Relaxed structures from a DFT study of Cr on Ag's site at the coherent twin boundary on (111) in Ag (Fm-3m)

They can include metastable forms and reference structures, such as a clean host or a free molecule. Learned potentials proposed many of the starting structures, and made any amorphous part.

A guest at one site (Ag167Cr, net moment 4.4 μB), relaxed in r2SCAN:
168
Lattice="8.7081 -5.0276 0 0 10.0552 0 0 0 33.2044" pbc="T T T"
Ag 5.805 -3.352 2.359
Ag 1.455 -0.831 2.359
Ag 4.35 -0.831 2.359
Ag 7.257 -0.838 2.359
Ag 0.008 1.676 2.359
Cr 2.903 1.676 2.359
Ag 5.797 1.676 2.359
Ag 1.455 4.183 2.359
Ag 4.35 4.183 2.359
Ag 7.257 4.19 2.359
Ag 0 6.703 2.359
Ag 2.903 6.703 2.359
Ag 2.903 -1.673 4.727
Ag 5.807 -1.676 4.728
Ag 1.454 0.84 4.723
Ag 4.351 0.84 4.723
Ag 7.258 0.837 4.728
Ag 2.903 3.348 4.723
Ag 0.002 3.35 4.727
Ag 5.803 3.35 4.727
Ag 8.707 3.352 4.728
Ag 1.452 5.867 4.728
Ag 4.354 5.867 4.728
Ag 7.256 5.864 4.728
Ag 4.354 -2.513 7.103
Ag 7.258 -2.514 7.103
Ag 2.903 0.001 7.103
Ag 5.806 -0.001 7.104
Ag 1.452 2.514 7.103
Ag 4.354 2.514 7.103
Ag 7.256 2.513 7.103
Ag 0.001 5.027 7.103
Ag 2.903 5.029 7.104
Ag 5.804 5.027 7.103
Ag 8.707 5.027 7.104
Ag 1.451 7.543 7.103
Ag 7.256 -4.19 9.478
Ag 2.903 -1.676 9.478
Ag 5.806 -1.677 9.478
Ag 1.451 0.838 9.478
Ag 4.354 0.838 9.478
Ag 7.258 0.838 9.478
Ag 0 3.352 9.478
Ag 2.903 3.352 9.478
Ag 5.806 3.352 9.478
Ag 1.451 5.866 9.478
Ag 4.354 5.866 9.478
Ag 0 8.379 9.478
Ag 5.805 -3.352 11.85
Ag 1.451 -0.838 11.848
Ag 4.354 -0.838 11.848
Ag 7.257 -0.838 11.849
Ag 0 1.676 11.848
Ag 2.903 1.676 11.849
Ag 5.805 1.676 11.848
Ag 1.451 4.19 11.848
Ag 4.354 4.19 11.848
Ag 7.257 4.19 11.849
Ag 0 6.703 11.85
Ag 2.903 6.703 11.849
Ag 4.354 -2.514 14.22
Ag 7.257 -2.514 14.22
Ag 0 0 14.22
Ag 2.903 0 14.219
Ag 5.805 0 14.22
Ag 1.451 2.514 14.219
Ag 4.354 2.514 14.219
Ag 7.257 2.514 14.22
Ag 0 5.027 14.22
Ag 2.903 5.027 14.22
Ag 5.805 5.027 14.22
Ag 1.452 7.542 14.22
Ag 7.257 -4.19 16.59
Ag 2.903 -1.676 16.591
Ag 5.805 -1.676 16.59
Ag 1.452 0.838 16.59
Ag 4.354 0.838 16.59
Ag 7.257 0.838 16.59
Ag 0 3.352 16.591
Ag 2.903 3.351 16.59
Ag 5.806 3.352 16.591
Ag 1.451 5.865 16.59
Ag 4.354 5.865 16.59
Ag 0 8.379 16.59
Ag 5.805 -3.352 18.961
Ag 1.451 -0.838 18.961
Ag 4.354 -0.838 18.961
Ag 7.257 -0.838 18.961
Ag 0 1.676 18.961
Ag 2.903 1.676 18.961
Ag 5.805 1.676 18.961
Ag 1.451 4.19 18.961
Ag 4.354 4.19 18.961
Ag 7.257 4.19 18.961
Ag 0 6.703 18.961
Ag 2.903 6.703 18.961
Ag 4.354 -2.514 21.332
Ag 7.257 -2.514 21.332
Ag 0 0 21.332
Ag 2.903 0 21.332
Ag 5.806 0 21.332
Ag 1.452 2.514 21.332
Ag 4.354 2.514 21.332
Ag 7.257 2.514 21.332
Ag 0 5.028 21.332
Ag 2.903 5.028 21.332
Ag 5.805 5.028 21.332
Ag 1.451 7.542 21.332
Ag 7.257 -4.19 23.707
Ag 2.903 -1.676 23.707
Ag 5.806 -1.676 23.707
Ag 1.451 0.838 23.707
Ag 4.354 0.838 23.707
Ag 7.257 0.838 23.707
Ag 0 3.352 23.707
Ag 2.903 3.352 23.707
Ag 5.805 3.352 23.707
Ag 1.452 5.866 23.707
Ag 4.354 5.866 23.707
Ag 0 8.38 23.707
Ag 4.354 -2.514 26.082
Ag 7.257 -2.514 26.082
Ag 0 0 26.082
Ag 2.903 0 26.082
Ag 5.805 0 26.082
Ag 1.451 2.514 26.082
Ag 4.354 2.514 26.082
Ag 7.257 2.513 26.082
Ag 0 5.028 26.082
Ag 2.903 5.027 26.082
Ag 5.805 5.028 26.082
Ag 1.451 7.542 26.082
Ag 5.805 -3.352 28.453
Ag 1.451 -0.838 28.453
Ag 4.354 -0.838 28.453
Ag 7.256 -0.837 28.451
Ag 0 1.676 28.453
Ag 2.903 1.676 28.453
Ag 5.806 1.676 28.453
Ag 1.451 4.19 28.453
Ag 4.354 4.19 28.453
Ag 7.258 4.19 28.451
Ag 0 6.703 28.453
Ag 2.903 6.702 28.451
Ag 7.258 -4.189 30.824
Ag 5.805 -1.675 30.824
Ag 8.707 -1.675 30.822
Ag 1.452 0.838 30.823
Ag 4.354 0.838 30.823
Ag 7.256 0.838 30.824
Ag 2.903 3.351 30.823
Ag 5.806 3.352 30.822
Ag 1.451 5.865 30.824
Ag 4.354 5.865 30.824
Ag 0.001 8.38 30.824
Ag 2.903 8.378 30.822
Ag 7.256 -2.513 33.194
Ag 0.002 0.001 33.195
Ag 2.903 0.004 33.198
Ag 5.803 0.001 33.195
Ag 8.707 0 33.194
Ag 1.454 2.512 33.198
Ag 4.351 2.512 33.198
Ag 7.258 2.515 33.194
Ag 2.903 5.025 33.195
Ag 5.807 5.028 33.194
Ag 1.452 7.54 33.194
Ag 4.353 7.54 33.194

A guest at one site (Ag167Cr, net moment 4.5 μB), relaxed in r2SCAN:
168
Lattice="8.7081 -5.0276 0 0 10.0552 0 0 0 33.2044" pbc="T T T"
Ag 5.804 -3.351 2.359
Ag 1.451 -0.838 2.359
Ag 4.353 -0.838 2.361
Ag 7.257 -0.839 2.361
Ag 0 1.676 2.359
Ag 2.904 1.676 2.359
Ag 5.806 1.677 2.361
Ag 1.451 4.188 2.361
Ag 4.355 4.19 2.361
Ag 7.257 4.19 2.359
Ag 0 6.702 2.359
Ag 2.902 6.704 2.361
Ag 7.26 -4.192 4.735
Ag 2.899 -1.674 4.733
Ag 5.803 -1.676 4.73
Ag 1.448 0.836 4.735
Ag 4.355 0.84 4.73
Ag 7.258 0.836 4.73
Ag 0 3.348 4.733
Ag 2.905 3.352 4.73
Ag 5.809 3.354 4.733
Ag 1.45 5.863 4.73
Ag 4.353 5.867 4.73
Ag 0 8.383 4.735
Ag 4.352 -2.512 7.104
Ag 7.258 -2.522 7.104
Cr 0 0 7.104
Ag 2.895 0.003 7.104
Ag 5.805 0 7.104
Ag 1.45 2.506 7.104
Ag 4.357 2.515 7.104
Ag 7.263 2.519 7.104
Ag 0 5.025 7.104
Ag 2.903 5.028 7.104
Ag 5.813 5.03 7.104
Ag 1.445 7.547 7.104
Ag 7.26 -4.192 9.474
Ag 2.899 -1.674 9.475
Ag 5.803 -1.676 9.479
Ag 1.448 0.836 9.474
Ag 4.355 0.84 9.479
Ag 7.258 0.836 9.479
Ag 0 3.348 9.475
Ag 2.905 3.352 9.479
Ag 5.809 3.354 9.475
Ag 1.45 5.863 9.479
Ag 4.353 5.867 9.479
Ag 0 8.383 9.474
Ag 5.804 -3.351 11.85
Ag 1.451 -0.838 11.849
Ag 4.353 -0.838 11.848
Ag 7.257 -0.839 11.848
Ag 0 1.676 11.849
Ag 2.904 1.676 11.85
Ag 5.806 1.677 11.848
Ag 1.451 4.188 11.848
Ag 4.355 4.19 11.848
Ag 7.257 4.19 11.849
Ag 0 6.702 11.85
Ag 2.902 6.704 11.848
Ag 4.353 -2.513 14.22
Ag 7.257 -2.514 14.219
Ag 0 0 14.219
Ag 2.903 0 14.219
Ag 5.805 0 14.218
Ag 1.452 2.514 14.219
Ag 4.355 2.514 14.22
Ag 7.257 2.514 14.219
Ag 0 5.027 14.22
Ag 2.903 5.028 14.218
Ag 5.805 5.028 14.219
Ag 1.451 7.541 14.219
Ag 7.257 -4.19 16.59
Ag 2.902 -1.676 16.59
Ag 5.806 -1.676 16.59
Ag 1.451 0.838 16.59
Ag 4.354 0.838 16.59
Ag 7.256 0.838 16.59
Ag 0 3.351 16.59
Ag 2.902 3.352 16.59
Ag 5.806 3.352 16.59
Ag 1.452 5.866 16.59
Ag 4.354 5.865 16.59
Ag 0 8.379 16.59
Ag 5.805 -3.352 18.961
Ag 1.451 -0.838 18.961
Ag 4.354 -0.838 18.961
Ag 7.257 -0.838 18.961
Ag 0 1.676 18.961
Ag 2.903 1.676 18.961
Ag 5.805 1.676 18.961
Ag 1.451 4.19 18.961
Ag 4.354 4.189 18.961
Ag 7.257 4.19 18.961
Ag 0 6.703 18.961
Ag 2.903 6.704 18.961
Ag 4.354 -2.514 21.332
Ag 7.257 -2.514 21.331
Ag 0 0 21.332
Ag 2.903 0 21.331
Ag 5.805 0 21.331
Ag 1.451 2.514 21.331
Ag 4.354 2.514 21.332
Ag 7.257 2.514 21.331
Ag 0 5.028 21.332
Ag 2.903 5.028 21.331
Ag 5.805 5.028 21.331
Ag 1.451 7.541 21.331
Ag 7.257 -4.19 23.706
Ag 2.902 -1.676 23.706
Ag 5.806 -1.676 23.706
Ag 1.451 0.838 23.706
Ag 4.354 0.838 23.706
Ag 7.256 0.838 23.706
Ag 0 3.351 23.706
Ag 2.903 3.352 23.706
Ag 5.806 3.352 23.706
Ag 1.452 5.866 23.706
Ag 4.354 5.865 23.706
Ag 0 8.379 23.706
Ag 4.354 -2.514 26.081
Ag 7.257 -2.514 26.082
Ag 0 0 26.081
Ag 2.903 0 26.082
Ag 5.805 0 26.082
Ag 1.451 2.514 26.082
Ag 4.354 2.514 26.081
Ag 7.257 2.514 26.082
Ag 0 5.028 26.081
Ag 2.903 5.028 26.082
Ag 5.805 5.028 26.082
Ag 1.451 7.541 26.082
Ag 5.805 -3.352 28.452
Ag 1.451 -0.838 28.452
Ag 4.354 -0.838 28.452
Ag 7.257 -0.838 28.452
Ag 0 1.676 28.452
Ag 2.903 1.676 28.452
Ag 5.805 1.676 28.452
Ag 1.451 4.19 28.452
Ag 4.354 4.189 28.452
Ag 7.257 4.19 28.452
Ag 0 6.703 28.452
Ag 2.903 6.704 28.452
Ag 7.257 -4.19 30.823
Ag 2.902 -1.676 30.823
Ag 5.806 -1.676 30.823
Ag 1.451 0.838 30.823
Ag 4.354 0.838 30.823
Ag 7.256 0.838 30.823
Ag 0 3.351 30.823
Ag 2.902 3.352 30.823
Ag 5.806 3.352 30.823
Ag 1.452 5.866 30.823
Ag 4.354 5.865 30.823
Ag 0 8.379 30.823
Ag 4.353 -2.513 33.192
Ag 7.257 -2.514 33.194
Ag 0 0 33.194
Ag 2.903 0 33.194
Ag 5.805 0 33.195
Ag 1.452 2.514 33.194
Ag 4.355 2.514 33.192
Ag 7.257 2.514 33.194
Ag 0 5.027 33.192
Ag 2.903 5.028 33.195
Ag 5.805 5.028 33.194
Ag 1.451 7.541 33.194

A guest at one site (Ag167Cr, net moment 4.4 μB), relaxed in r2SCAN:
168
Lattice="8.7081 -5.0276 0 0 10.0552 0 0 0 33.2044" pbc="T T T"
Ag 5.805 -3.351 2.36
Ag 1.451 -0.834 2.365
Ag 4.352 -0.837 2.361
Ag 7.255 -0.838 2.36
Ag 0.003 1.674 2.365
Ag 2.9 1.674 2.365
Ag 5.806 1.677 2.36
Ag 1.451 4.187 2.361
Ag 4.355 4.19 2.36
Ag 7.259 4.191 2.361
Ag 0.001 6.702 2.36
Ag 2.902 6.702 2.36
Ag 7.265 -4.19 4.729
Ag 2.899 -1.669 4.729
Ag 5.805 -1.676 4.729
Cr 1.451 0.838 4.73
Ag 4.346 0.838 4.729
Ag 7.257 0.838 4.729
Ag 0.004 3.345 4.729
Ag 2.899 3.345 4.729
Ag 5.805 3.352 4.729
Ag 1.451 5.866 4.729
Ag 4.354 5.866 4.729
Ag 0.004 8.386 4.729
Ag 4.355 -2.514 7.103
Ag 7.259 -2.515 7.103
Ag 0.003 0.002 7.098
Ag 2.9 0.002 7.098
Ag 5.806 -0.001 7.103
Ag 1.451 2.511 7.098
Ag 4.352 2.512 7.103
Ag 7.256 2.514 7.103
Ag 0 5.029 7.103
Ag 2.902 5.029 7.103
Ag 5.805 5.027 7.103
Ag 1.451 7.544 7.103
Ag 2.904 -1.676 9.48
Ag 5.806 -1.676 9.476
Ag 1.451 0.838 9.476
Ag 4.355 0.837 9.48
Ag 7.257 0.838 9.477
Ag 0 3.353 9.48
Ag 2.903 3.353 9.48
Ag 5.805 3.351 9.476
Ag 8.707 3.351 9.48
Ag 1.451 5.866 9.476
Ag 4.354 5.866 9.477
Ag 7.256 5.865 9.48
Ag 5.805 -3.351 11.849
Ag 1.451 -0.838 11.847
Ag 4.354 -0.838 11.849
Ag 7.256 -0.838 11.849
Ag 0 1.676 11.847
Ag 2.903 1.676 11.847
Ag 5.806 1.677 11.849
Ag 1.451 4.19 11.849
Ag 4.355 4.19 11.849
Ag 7.257 4.19 11.849
Ag 0 6.702 11.849
Ag 2.902 6.702 11.849
Ag 4.354 -2.514 14.22
Ag 7.257 -2.514 14.219
Ag 0 0 14.219
Ag 2.903 0 14.219
Ag 5.805 0 14.22
Ag 1.451 2.514 14.219
Ag 4.354 2.514 14.219
Ag 7.257 2.514 14.22
Ag 0 5.027 14.22
Ag 2.903 5.027 14.22
Ag 5.806 5.028 14.22
Ag 1.451 7.542 14.219
Ag 7.257 -4.19 16.59
Ag 2.903 -1.676 16.59
Ag 5.806 -1.676 16.589
Ag 1.451 0.838 16.589
Ag 4.354 0.838 16.59
Ag 7.257 0.838 16.59
Ag 0 3.352 16.59
Ag 2.903 3.352 16.59
Ag 5.805 3.352 16.589
Ag 1.451 5.866 16.589
Ag 4.354 5.866 16.59
Ag 0 8.38 16.59
Ag 5.806 -3.352 18.961
Ag 1.451 -0.838 18.961
Ag 4.354 -0.838 18.961
Ag 7.257 -0.838 18.961
Ag 0 1.676 18.961
Ag 2.902 1.676 18.961
Ag 5.805 1.676 18.961
Ag 1.451 4.19 18.961
Ag 4.354 4.19 18.961
Ag 7.256 4.19 18.961
Ag 0 6.704 18.961
Ag 2.903 6.704 18.961
Ag 4.354 -2.514 21.332
Ag 7.257 -2.514 21.332
Ag 0 0 21.332
Ag 2.903 0 21.332
Ag 5.806 0 21.332
Ag 1.451 2.514 21.332
Ag 4.354 2.514 21.332
Ag 7.257 2.514 21.332
Ag 0 5.028 21.332
Ag 2.903 5.028 21.332
Ag 5.805 5.028 21.332
Ag 1.451 7.542 21.332
Ag 7.257 -4.19 23.707
Ag 2.903 -1.676 23.707
Ag 5.806 -1.676 23.706
Ag 1.451 0.838 23.706
Ag 4.354 0.838 23.707
Ag 7.257 0.838 23.707
Ag 0 3.352 23.707
Ag 2.903 3.352 23.707
Ag 5.805 3.352 23.706
Ag 1.451 5.866 23.706
Ag 4.354 5.866 23.707
Ag 0 8.379 23.707
Ag 4.354 -2.514 26.082
Ag 7.257 -2.514 26.082
Ag 0 0 26.081
Ag 2.903 0 26.081
Ag 5.805 0 26.082
Ag 1.451 2.514 26.081
Ag 4.354 2.514 26.082
Ag 7.256 2.514 26.082
Ag 0 5.028 26.082
Ag 2.902 5.028 26.082
Ag 5.805 5.027 26.082
Ag 1.451 7.542 26.082
Ag 5.805 -3.352 28.452
Ag 1.451 -0.838 28.453
Ag 4.354 -0.838 28.452
Ag 7.257 -0.838 28.452
Ag 0 1.676 28.453
Ag 2.903 1.676 28.453
Ag 5.805 1.676 28.452
Ag 1.451 4.189 28.452
Ag 4.354 4.19 28.452
Ag 7.257 4.19 28.452
Ag 0 6.704 28.452
Ag 2.903 6.704 28.452
Ag 7.257 -4.19 30.824
Ag 2.903 -1.676 30.824
Ag 5.805 -1.675 30.822
Ag 1.451 0.838 30.823
Ag 4.354 0.838 30.824
Ag 7.257 0.838 30.824
Ag 0 3.352 30.824
Ag 2.903 3.352 30.824
Ag 5.806 3.352 30.822
Ag 1.451 5.865 30.822
Ag 4.354 5.866 30.824
Ag 0 8.379 30.824
Ag 4.353 -2.513 33.194
Ag 7.256 -2.513 33.193
Ag 0 0 33.193
Ag 2.902 0 33.193
Ag 5.804 0 33.194
Ag 1.451 2.513 33.193
Ag 4.355 2.514 33.193
Ag 7.258 2.514 33.194
Ag 0 5.027 33.194
Ag 2.903 5.027 33.194
Ag 5.806 5.028 33.194
Ag 1.451 7.54 33.193

A guest at one site (Ag167Cr, net moment 4.4 μB), relaxed in r2SCAN:
168
Lattice="8.7081 -5.0276 0 0 10.0552 0 0 0 33.2044" pbc="T T T"
Ag 5.808 -3.353 2.357
Ag 1.448 -0.836 2.353
Ag 4.355 -0.839 2.358
Ag 7.257 -0.837 2.358
Ag 0 1.672 2.353
Ag 2.901 1.675 2.357
Ag 5.804 1.676 2.358
Ag 1.451 4.191 2.358
Ag 4.353 4.189 2.358
Ag 7.26 4.191 2.353
Ag 0 6.706 2.357
Ag 2.904 6.703 2.358
Ag 7.257 -4.19 4.729
Ag 2.904 -1.677 4.729
Ag 5.806 -1.676 4.728
Ag 1.451 0.838 4.729
Ag 4.353 0.838 4.728
Ag 7.257 0.839 4.728
Ag 0 3.353 4.729
Ag 2.902 3.351 4.728
Ag 5.804 3.351 4.729
Ag 1.451 5.867 4.728
Ag 4.355 5.865 4.728
Ag 0 8.38 4.729
Ag 4.355 -2.514 7.104
Ag 7.257 -2.514 7.103
Ag 0 0 7.103
Ag 2.903 0 7.103
Ag 5.805 0 7.103
Ag 1.451 2.514 7.103
Ag 4.353 2.513 7.104
Ag 7.257 2.514 7.103
Ag 0 5.029 7.104
Ag 2.903 5.028 7.103
Ag 5.805 5.027 7.103
Ag 1.452 7.541 7.103
Ag 7.257 -4.19 9.478
Ag 2.903 -1.676 9.478
Ag 5.806 -1.676 9.479
Ag 1.451 0.838 9.478
Ag 4.354 0.837 9.479
Ag 7.256 0.838 9.479
Ag 0 3.352 9.478
Ag 2.902 3.352 9.479
Ag 5.805 3.352 9.478
Ag 1.452 5.866 9.479
Ag 4.354 5.865 9.479
Ag 0 8.379 9.478
Ag 5.805 -3.352 11.849
Ag 1.451 -0.838 11.849
Ag 4.354 -0.838 11.849
Ag 7.257 -0.838 11.849
Ag 0 1.676 11.849
Ag 2.903 1.676 11.849
Ag 5.805 1.676 11.849
Ag 1.451 4.19 11.849
Ag 4.354 4.189 11.849
Ag 7.257 4.19 11.849
Ag 0 6.704 11.849
Ag 2.903 6.704 11.849
Ag 4.354 -2.514 14.22
Ag 7.257 -2.514 14.22
Ag 0 0 14.22
Ag 2.903 0 14.22
Ag 5.805 0 14.219
Ag 1.451 2.514 14.22
Ag 4.354 2.514 14.22
Ag 7.257 2.514 14.22
Ag 0 5.028 14.22
Ag 2.903 5.028 14.219
Ag 5.805 5.028 14.22
Ag 1.451 7.541 14.22
Ag 7.257 -4.19 16.59
Ag 2.902 -1.676 16.591
Ag 5.806 -1.676 16.59
Ag 1.451 0.838 16.59
Ag 4.354 0.838 16.59
Ag 7.256 0.838 16.59
Ag 0 3.351 16.591
Ag 2.903 3.352 16.59
Ag 5.806 3.352 16.591
Ag 1.452 5.866 16.59
Ag 4.354 5.865 16.59
Ag 0 8.379 16.59
Ag 5.805 -3.352 18.961
Ag 1.451 -0.838 18.961
Ag 4.354 -0.838 18.962
Ag 7.257 -0.838 18.962
Ag 0 1.675 18.961
Ag 2.903 1.676 18.961
Ag 5.805 1.676 18.962
Ag 1.451 4.19 18.962
Ag 4.354 4.19 18.962
Ag 7.257 4.19 18.961
Ag 0 6.703 18.961
Ag 2.903 6.704 18.962
Ag 4.354 -2.514 21.333
Ag 7.257 -2.514 21.332
Ag 0 0 21.333
Ag 2.903 0 21.332
Ag 5.805 0 21.332
Ag 1.451 2.514 21.332
Ag 4.354 2.514 21.333
Ag 7.257 2.514 21.332
Ag 0 5.028 21.333
Ag 2.903 5.028 21.332
Ag 5.806 5.028 21.332
Ag 1.451 7.542 21.332
Ag 7.257 -4.19 23.707
Ag 2.902 -1.676 23.707
Ag 5.806 -1.676 23.707
Ag 1.451 0.838 23.707
Ag 4.354 0.838 23.707
Ag 7.257 0.838 23.707
Ag 0 3.351 23.707
Ag 2.902 3.352 23.707
Ag 5.806 3.352 23.707
Ag 1.452 5.866 23.707
Ag 4.354 5.865 23.707
Ag 0 8.379 23.707
Ag 4.353 -2.513 26.081
Ag 7.257 -2.514 26.083
Ag 0 0 26.082
Ag 2.903 0 26.083
Ag 5.805 0 26.083
Ag 1.452 2.514 26.083
Ag 4.355 2.514 26.081
Ag 7.257 2.514 26.083
Ag 0 5.027 26.081
Ag 2.903 5.028 26.083
Ag 5.805 5.028 26.083
Ag 1.451 7.541 26.083
Ag 5.804 -3.351 28.452
Ag 1.451 -0.838 28.452
Ag 4.353 -0.838 28.453
Ag 7.257 -0.839 28.453
Ag 0 1.676 28.452
Ag 2.904 1.677 28.452
Ag 5.806 1.676 28.453
Ag 1.451 4.189 28.453
Ag 4.355 4.19 28.453
Ag 7.257 4.19 28.452
Ag 0 6.702 28.452
Ag 2.902 6.704 28.453
Ag 7.26 -4.192 30.828
Ag 2.901 -1.675 30.824
Ag 5.804 -1.676 30.823
Ag 1.448 0.836 30.828
Ag 4.355 0.839 30.823
Ag 7.257 0.837 30.823
Ag 0 3.349 30.824
Ag 2.904 3.352 30.823
Ag 5.808 3.353 30.824
Ag 1.451 5.864 30.823
Ag 4.353 5.867 30.823
Ag 0 8.383 30.828
Ag 4.354 -2.514 33.193
Ag 7.261 -2.521 33.193
Cr 0 0 33.193
Ag 2.895 0 33.193
Ag 5.805 0 33.193
Ag 1.447 2.507 33.193
Ag 4.354 2.514 33.193
Ag 7.261 2.521 33.193
Ag 0 5.028 33.193
Ag 2.903 5.028 33.193
Ag 5.814 5.028 33.193
Ag 1.447 7.548 33.193
